Relaxed surfaces of ZrSnCu2 (Fm-3m)

Miller indices refer to the conventional cell with roughly a = 6.3 Å. A slab's termination, or an adsorbate's site, needn't be the most stable one. Unless it was free, the lattice is the bulk crystal's, which may come from another functional.

A (111) slab (12 Cu, 6 Sn and 6 Zr atoms), relaxed in RPBE:
24
Lattice="4.6135 0 0 0 7.9907 0 0 0 26.3006" pbc="T T F"
Sn 0 2.65 7.731
Cu 2.307 1.293 8.383
Cu 0 5.357 8.466
Cu 2.307 6.678 8.459
Zr 2.307 4.065 9.338
Zr 0 7.949 9.391
Cu 0 2.715 10.447
Sn 2.307 1.272 11.221
Sn 0 5.392 11.257
Cu 2.307 3.98 12.139
Cu 0 0.01 12.194
Zr 0 2.664 13.15
Zr 2.307 6.659 13.15
Cu 0 5.317 14.106
Cu 2.307 1.347 14.161
Sn 0 7.926 15.043
Sn 2.307 4.055 15.08
Cu 0 2.612 15.854
Zr 0 5.368 16.91
Zr 2.307 1.262 16.963
Cu 2.307 6.64 17.842
Cu 0 7.961 17.835
Cu 2.307 4.034 17.918
Sn 0 2.677 18.57

A (111) slab with H added as an adsorbate (24 Cu, 1 H, 12 Sn and 12 Zr atoms), relaxed in RPBE with the first 26 atoms held:
49
Lattice="4.6135 7.9907 0 -4.6135 7.9907 0 0 0 26.3006" pbc="T T F"
Sn 0 2.65 6.481
Sn 0 10.641 6.481
Cu -2.307 9.284 7.133
Cu 2.307 9.284 7.133
Cu 0 5.357 7.216
Cu -2.307 6.678 7.209
Cu 2.307 6.678 7.209
Cu 0 13.347 7.216
Zr -2.307 4.065 8.088
Zr 2.307 4.065 8.088
Zr 0 7.949 8.141
Zr 0 15.94 8.141
Cu 0 2.715 9.197
Cu 0 10.706 9.197
Sn 0 5.392 10.007
Sn -2.307 9.263 9.971
Sn 2.307 9.263 9.971
Sn 0 13.382 10.007
Cu 0 0.01 10.944
Cu 0 8.001 10.944
Cu -2.307 11.971 10.889
Cu 2.307 11.971 10.889
Zr 0 2.664 11.9
Zr -2.307 6.659 11.9
Zr 2.307 6.659 11.9
Zr 0 10.654 11.9
Cu -0.009 5.332 12.864
Cu -2.294 9.326 12.909
Cu 2.302 9.33 12.882
Cu -0.006 13.306 12.86
Sn -2.312 4.062 13.816
Sn 2.282 4.064 13.818
Sn 0.007 7.925 13.84
Sn 0 15.916 13.786
Cu -0.007 2.63 14.596
Cu -0.038 10.637 14.593
Zr -0.002 5.373 15.695
Zr -2.344 9.256 15.693
Zr 2.309 9.314 15.66
Zr -0.046 13.338 15.663
Cu 4.552 7.946 16.545
Cu -2.364 6.634 16.568
Cu -2.324 4.041 16.673
Cu 2.295 3.994 16.693
Cu 2.307 6.615 16.703
Cu -0.078 7.967 16.655
Sn -0.025 2.655 17.318
H 0.656 6.54 17.28
Sn -0.008 10.637 17.317

A (111) slab with H added as an adsorbate (24 Cu, 1 H, 12 Sn and 12 Zr atoms), relaxed in RPBE with the first 26 atoms held:
49
Lattice="4.6135 7.9907 0 -4.6135 7.9907 0 0 0 26.3006" pbc="T T F"
Sn 0 2.65 6.481
Sn 0 10.641 6.481
Cu -2.307 9.284 7.133
Cu 2.307 9.284 7.133
Cu 0 5.357 7.216
Cu -2.307 6.678 7.209
Cu 2.307 6.678 7.209
Cu 0 13.347 7.216
Zr -2.307 4.065 8.088
Zr 2.307 4.065 8.088
Zr 0 7.949 8.141
Zr 0 15.94 8.141
Cu 0 2.715 9.197
Cu 0 10.706 9.197
Sn 0 5.392 10.007
Sn -2.307 9.263 9.971
Sn 2.307 9.263 9.971
Sn 0 13.382 10.007
Cu 0 0.01 10.944
Cu 0 8.001 10.944
Cu -2.307 11.971 10.889
Cu 2.307 11.971 10.889
Zr 0 2.664 11.9
Zr -2.307 6.659 11.9
Zr 2.307 6.659 11.9
Zr 0 10.654 11.9
Cu 0 5.309 12.872
Cu -2.315 9.329 12.892
Cu 2.315 9.329 12.892
Cu 0 13.332 12.852
Sn -2.323 4.066 13.815
Sn 2.323 4.066 13.815
Sn 0 7.922 13.785
Sn 0 15.921 13.847
Cu 0 2.673 14.591
Cu 0 10.613 14.59
Zr 0 5.359 15.678
Zr -2.285 9.297 15.671
Zr 2.285 9.297 15.671
Zr 0 13.365 15.679
Cu 0 7.972 16.541
Cu -2.292 6.632 16.63
Cu 2.292 6.632 16.63
Cu 0 15.974 16.638
Cu -2.299 4.026 16.684
Cu 2.299 4.026 16.684
Sn 0 2.644 17.316
Sn 0 10.659 17.315
H 0 14.489 17.369

A (111) slab with O added as an adsorbate (24 Cu, 1 O, 12 Sn and 12 Zr atoms), relaxed in RPBE with the first 26 atoms held:
49
Lattice="4.6135 7.9907 0 -4.6135 7.9907 0 0 0 26.3006" pbc="T T F"
Sn 0 2.65 6.481
Sn 0 10.641 6.481
Cu -2.307 9.284 7.133
Cu 2.307 9.284 7.133
Cu 0 5.357 7.216
Cu -2.307 6.678 7.209
Cu 2.307 6.678 7.209
Cu 0 13.347 7.216
Zr -2.307 4.065 8.088
Zr 2.307 4.065 8.088
Zr 0 7.949 8.141
Zr 0 15.94 8.141
Cu 0 2.715 9.197
Cu 0 10.706 9.197
Sn 0 5.392 10.007
Sn -2.307 9.263 9.971
Sn 2.307 9.263 9.971
Sn 0 13.382 10.007
Cu 0 0.01 10.944
Cu 0 8.001 10.944
Cu -2.307 11.971 10.889
Cu 2.307 11.971 10.889
Zr 0 2.664 11.9
Zr -2.307 6.659 11.9
Zr 2.307 6.659 11.9
Zr 0 10.654 11.9
Cu -2.273 9.298 12.748
Cu 0.01 5.317 12.766
Cu -0.054 13.298 12.905
Cu 2.282 9.333 13.05
Sn 2.295 3.988 13.742
Sn -2.36 4.144 13.746
Sn -4.554 7.89 13.778
Sn -0.004 7.868 13.827
Cu -0.425 2.407 14.633
Cu 0.299 10.51 14.637
Zr 0.052 5.078 15.538
Zr -2.278 9.406 15.476
Cu -2.388 6.439 15.814
Zr -0.432 13.338 15.811
Zr 2.359 8.546 15.95
Cu 2.161 11.755 16.401
Cu -0.262 7.73 16.612
Cu -4.096 8.019 16.738
O 3.397 6.978 16.848
Cu -2.429 11.762 16.905
Sn -0.162 2.552 17.323
Cu 1.568 6.159 17.275
Sn -0.021 10.48 17.31

A (111) slab with O added as an adsorbate (24 Cu, 1 O, 12 Sn and 12 Zr atoms), relaxed in RPBE with the first 26 atoms held:
49
Lattice="4.6135 7.9907 0 -4.6135 7.9907 0 0 0 26.3006" pbc="T T F"
Sn 0 2.65 6.481
Sn 0 10.641 6.481
Cu -2.307 9.284 7.133
Cu 2.307 9.284 7.133
Cu 0 5.357 7.216
Cu -2.307 6.678 7.209
Cu 2.307 6.678 7.209
Cu 0 13.347 7.216
Zr -2.307 4.065 8.088
Zr 2.307 4.065 8.088
Zr 0 7.949 8.141
Zr 0 15.94 8.141
Cu 0 2.715 9.197
Cu 0 10.706 9.197
Sn 0 5.392 10.007
Sn -2.307 9.263 9.971
Sn 2.307 9.263 9.971
Sn 0 13.382 10.007
Cu 0 0.01 10.944
Cu 0 8.001 10.944
Cu -2.307 11.971 10.889
Cu 2.307 11.971 10.889
Zr 0 2.664 11.9
Zr -2.307 6.659 11.9
Zr 2.307 6.659 11.9
Zr 0 10.654 11.9
Cu -0.006 13.325 12.84
Cu 0.009 5.328 12.906
Cu -2.287 9.321 12.854
Cu 2.291 9.328 12.87
Sn -2.291 4.087 13.79
Sn 2.302 4.079 13.808
Sn 0.008 15.943 13.777
Sn -0.004 7.918 13.863
Cu -0.029 2.725 14.604
Cu 0.045 10.655 14.604
Zr -2.329 9.336 15.623
Zr 2.367 9.308 15.636
Zr 0.033 13.358 15.63
Zr 0.084 5.45 15.917
Cu -2.363 6.681 16.528
Cu -4.598 7.968 16.546
Cu -2.258 4.061 16.631
Cu -2.215 11.942 16.645
Cu -0.102 8.151 16.772
Cu 2.535 6.646 16.926
Sn 0.006 2.628 17.343
Sn 0.084 10.723 17.358
O 0.652 6.431 17.471

A (111) slab (24 Cu, 12 Sn and 12 Zr atoms), relaxed in RPBE with the first 26 atoms held:
48
Lattice="4.6135 7.9907 0 -4.6135 7.9907 0 0 0 26.3006" pbc="T T F"
Sn 0 2.65 6.481
Sn 0 10.641 6.481
Cu -2.307 9.284 7.133
Cu 2.307 9.284 7.133
Cu 0 5.357 7.216
Cu -2.307 6.678 7.209
Cu 2.307 6.678 7.209
Cu 0 13.347 7.216
Zr -2.307 4.065 8.088
Zr 2.307 4.065 8.088
Zr 0 7.949 8.141
Zr 0 15.94 8.141
Cu 0 2.715 9.197
Cu 0 10.706 9.197
Sn 0 5.392 10.007
Sn -2.307 9.263 9.971
Sn 2.307 9.263 9.971
Sn 0 13.382 10.007
Cu 0 0.01 10.944
Cu 0 8.001 10.944
Cu -2.307 11.971 10.889
Cu 2.307 11.971 10.889
Zr 0 2.664 11.9
Zr -2.307 6.659 11.9
Zr 2.307 6.659 11.9
Zr 0 10.654 11.9
Cu 0.004 5.317 12.853
Cu -2.307 9.336 12.913
Cu 2.307 9.337 12.913
Cu 0.003 13.308 12.853
Sn -2.299 4.059 13.83
Sn 2.314 4.059 13.831
Sn 0.003 7.925 13.795
Sn -0.001 15.915 13.795
Cu 0.01 2.61 14.606
Cu 0.01 10.603 14.606
Zr 0.009 5.371 15.662
Zr -2.297 9.25 15.713
Zr 2.317 9.255 15.715
Zr 0.017 13.362 15.66
Cu -2.295 6.643 16.596
Cu 2.317 6.641 16.602
Cu 0.014 7.964 16.59
Cu 0.011 15.952 16.592
Cu -2.294 4.035 16.668
Cu 2.32 4.035 16.661
Sn 0.015 2.682 17.322
Sn 0.01 10.672 17.322
